Relaxed structures: In0.875Ga0.125As0.4375P0.5625/In0.3125Al0.6875As0.75P0.25 on In0.3125Al0.6875As0.75P0.25(001)

Each layer is strained to the substrate's lattice, and an alloy is one quasirandom cell.

Bulk In0.875Ga0.125As0.4375P0.5625, strained in its (001) plane (7 As, 2 Ga, 14 In and 9 P atoms), relaxed in r2SCAN+rVV10:
32
Lattice="8.1275 0 0 0 8.1275 0 0 0 12.1881" pbc="T T T"
In 4.054 4.09 0.724
In 4.09 8.105 0.681
In 8.097 8.06 0.728
In 0.013 4.136 0.77
P 6.076 8.1 2.236
P 2.061 4.087 2.285
P 6.07 4.094 2.258
As 2.048 8.115 2.264
In 6.068 2.019 3.737
In 2.058 2.063 3.804
In 6.027 6.112 3.787
In 2.106 6.076 3.852
As 8.113 2.041 5.343
As 8.11 6.088 5.317
As 4.076 1.937 5.444
P 4.09 6.188 5.421
In 4.089 4.123 6.883
In 8.103 4.08 6.933
Ga 4.091 8.058 6.88
In 8.104 8.11 6.92
P 5.983 8.105 8.311
P 6.08 4.074 8.408
As 2.138 8.016 8.401
As 2.047 4.171 8.496
In 6.029 2.009 9.834
In 2.09 2.007 9.927
In 6.081 6.108 9.888
Ga 2.051 6.114 9.968
P 0.08 6.1 11.317
P 3.987 6.089 11.342
P 4.091 2.042 11.439
As 8.095 2.034 11.413

Bulk In0.3125Al0.6875As0.75P0.25, strained in its (001) plane (11 Al, 12 As, 5 In and 4 P atoms), relaxed in r2SCAN+rVV10:
32
Lattice="8.1275 0 0 0 8.1275 0 0 0 11.4691" pbc="T T T"
Al 4.09 8.11 0.632
In 8.105 8.118 0.611
Al 4.125 4.092 0.691
Al 8.066 4.085 0.677
As 2.025 4.08 1.981
As 2.133 8.12 2.047
P 6.102 4.176 2.075
As 5.996 8.022 2.142
In 2.068 2.051 3.595
In 6.062 2.086 3.553
Al 6.107 6.048 3.596
In 2.022 6.085 3.639
P 8.018 6.165 5.031
As 8.117 1.95 5.12
As 4.172 6.059 5.136
As 4.077 2.06 5.233
Al 4.083 8.103 6.521
Al 8.1 8.059 6.476
Al 4.076 4.082 6.596
In 8.111 4.117 6.558
As 2.02 8.104 7.901
As 6.102 8.117 7.927
P 2.132 4.077 7.96
P 5.991 4.068 7.981
Al 2.061 2.08 9.285
Al 6.071 2.075 9.278
Al 2.065 6.043 9.29
Al 6.063 6.049 9.283
As 8.113 2.158 10.628
As 8.12 5.975 10.603
As 4.085 2.046 10.741
As 4.072 6.088 10.716

A superlattice of the two layers (15 Al, 29 As, 2 Ga, 31 In and 19 P atoms), relaxed in r2SCAN:
96
Lattice="8.1275 0 0 0 8.1275 0 0 0 35.487" pbc="T T T"
In 8.046 8.043 0.726
In 4.131 8.091 0.742
In 4.076 4.088 0.87
In 8.099 4.129 0.851
As 2.024 8.087 2.246
P 2.034 4.104 2.342
P 6.09 8.114 2.315
P 6.079 4.074 2.385
In 2.044 2.039 3.805
In 6.076 2.005 3.836
In 2.092 6.093 3.896
In 6.036 6.121 3.854
As 0.01 2.034 5.395
As 8.112 6.091 5.374
As 4.046 1.928 5.473
P 4.08 6.19 5.453
In 4.079 4.118 6.903
Ga 4.084 8.055 6.905
In 8.11 4.077 6.974
In 8.109 8.111 6.963
P 5.977 8.106 8.324
P 6.073 4.073 8.428
As 2.142 8.013 8.42
As 2.053 4.174 8.528
In 6.025 2.002 9.845
In 2.09 1.999 9.933
In 6.077 6.116 9.898
Ga 2.052 6.125 9.982
P 0.082 6.123 11.316
P 3.982 6.111 11.347
P 4.086 2.022 11.441
As 8.097 2.014 11.408
In 0.02 4.136 12.907
In 4.049 4.09 12.866
In 4.076 8.107 12.9
In 8.112 8.064 12.942
P 2.059 4.079 14.411
P 6.075 4.107 14.358
P 6.078 8.098 14.433
As 2.047 0.004 14.511
In 6.071 2.065 15.85
In 6.035 6.075 15.932
In 2.06 2.123 16.008
In 2.105 6.024 16.009
As 8.069 2.168 17.498
As 8.105 5.983 17.47
As 4.13 2.065 17.598
P 4.1 6.074 17.565
Al 4.148 4.14 18.945
Al 4.102 8.066 18.857
In 8.099 8.126 18.91
Al 8.044 4.096 18.974
As 2.036 4.093 20.216
As 2.157 8.116 20.284
P 6.093 4.194 20.357
As 5.977 8.015 20.403
In 2.088 2.058 21.816
In 6.051 2.086 21.793
In 2.028 6.087 21.879
Al 6.108 6.056 21.86
As 0 1.95 23.327
P 8.026 6.169 23.265
As 4.169 6.061 23.376
As 4.075 2.062 23.467
Al 4.081 8.105 24.738
Al 8.106 8.066 24.689
Al 4.076 4.082 24.817
In 8.115 4.11 24.772
As 2.023 8.108 26.101
As 6.104 8.12 26.122
P 2.135 4.076 26.167
P 5.992 4.067 26.186
Al 2.066 2.076 27.473
Al 6.068 2.071 27.466
Al 2.07 6.049 27.476
Al 6.061 6.055 27.469
As 8.115 2.15 28.789
As 8.123 5.979 28.764
As 4.085 2.031 28.923
As 4.072 6.099 28.898
In 8.106 8.116 30.234
Al 4.122 4.087 30.307
Al 8.073 4.082 30.282
Al 4.089 8.109 30.301
As 2.021 4.075 31.582
P 6.111 4.17 31.652
As 2.112 8.116 31.694
As 6.021 8.021 31.783
In 2.033 2.065 33.215
In 6.095 2.11 33.152
Al 6.132 6.009 33.184
In 1.993 6.059 33.256
P 7.999 6.043 34.65
As 4.185 6.036 34.654
As 4.084 2.074 34.762
As 8.107 2.061 34.773
